Relaxed surfaces of SrSnO3 (Cmcm)

Miller indices refer to the conventional cell with roughly a = 3.3 Å, b = 10.6 Å, c = 7.6 Å. A slab's termination, or an adsorbate's site, needn't be the most stable one. Unless it was free, the lattice is the bulk crystal's, which may come from another functional.

A (130) slab (30 O, 10 Sn and 10 Sr atoms), relaxed in r2SCAN:
50
Lattice="7.2038 0 0 0 7.7069 0 0 0 26.0395" pbc="T T F"
O 4.515 1.927 7.568
Sr 1.991 1.927 7.693
O 7.064 0.35 8.106
O 7.064 3.504 8.106
Sn 5.086 0.086 8.344
Sn 5.086 3.768 8.344
Sr 0.984 5.78 8.445
O 5.571 5.78 8.396
O 3.027 4.137 8.525
O 3.027 7.423 8.525
O 2.423 1.927 10.134
Sr 7.156 1.927 10.134
O 5.004 0.383 10.386
O 5.004 3.471 10.386
Sn 2.93 3.861 10.637
Sn 2.93 7.7 10.637
O 0.904 4.248 10.933
O 0.904 7.312 10.933
O 3.54 5.78 11.055
Sr 6.06 5.78 11.081
Sr 5.005 1.927 12.514
O 0.31 1.927 12.567
O 2.913 0.383 12.727
O 2.913 3.47 12.727
Sn 0.858 0 13.02
Sn 0.858 3.853 13.02
O 6.007 4.237 13.313
O 6.007 7.324 13.313
O 1.406 5.78 13.472
Sr 3.915 5.78 13.525
Sr 2.86 1.927 14.959
O 5.38 1.927 14.985
O 0.812 0.395 15.107
O 0.812 3.459 15.107
Sn 5.99 0.007 15.403
Sn 5.99 3.846 15.403
O 3.916 4.236 15.653
O 3.916 7.324 15.653
Sr 1.763 5.78 15.906
O 6.497 5.78 15.905
O 5.893 0.284 17.515
O 5.893 3.57 17.515
Sr 0.732 1.927 17.595
O 3.349 1.927 17.644
Sn 3.834 3.939 17.695
Sn 3.834 7.621 17.695
O 1.856 4.203 17.934
O 1.856 7.357 17.934
Sr 6.929 5.78 18.347
O 4.405 5.78 18.471

A (131) slab (30 O, 10 Sn and 10 Sr atoms), relaxed in r2SCAN with the first 19 atoms held:
50
Lattice="7.2038 0 0 2.1153 8.0672 0 0 0 26.2156" pbc="T T F"
O 2.925 5.696 11.339
O 1.392 3.268 11.394
Sr 3.881 3.245 11.468
Sn 8.062 5.249 11.511
O 7.528 7.229 11.628
Sr 5.039 7.252 11.553
O 5.994 4.802 11.683
O 0.81 0.591 12.255
Sn 5.947 0.863 12.65
O 3.879 1.135 13.044
O 8.014 4.991 13.617
Sr 1.765 2.541 13.746
O 6.481 2.563 13.672
Sn 5.947 4.544 13.788
Sr 2.924 6.548 13.831
O 5.413 6.525 13.905
O 3.879 4.097 13.96
O 8.014 7.954 14.533
Sn 3.831 0.158 14.927
O 4.273 1.601 7.426
Sn 2.783 2.36 8.315
O 0.836 2.558 8.525
O 3.583 4.086 8.923
Sr 6.137 4.169 8.912
Sr 7.168 7.969 9.064
O 5.001 6.373 9.17
O 2.448 7.944 9.245
Sn 3.024 6.03 9.345
O 8.174 5.552 9.395
O 2.837 1.321 10.071
Sn 0.761 1.543 10.386
O 5.945 1.835 10.724
O 1.797 0.466 15.261
O 5.87 4.288 15.917
O 4.338 1.819 15.997
Sr 6.803 1.845 15.96
Sn 3.826 3.826 16.066
O 1.778 3.38 16.172
O 3.333 5.817 16.295
Sr 8.044 5.875 16.357
O 5.817 7.252 16.947
Sn 3.765 7.667 17.121
O 9.022 7.881 17.389
Sn 1.616 3.061 18.229
O 3.729 3.481 18.163
Sr 4.79 1.073 18.335
O 6.815 2.568 18.345
O 2.241 1.101 18.426
Sr 5.831 4.711 18.483
O 8.212 4.89 18.66
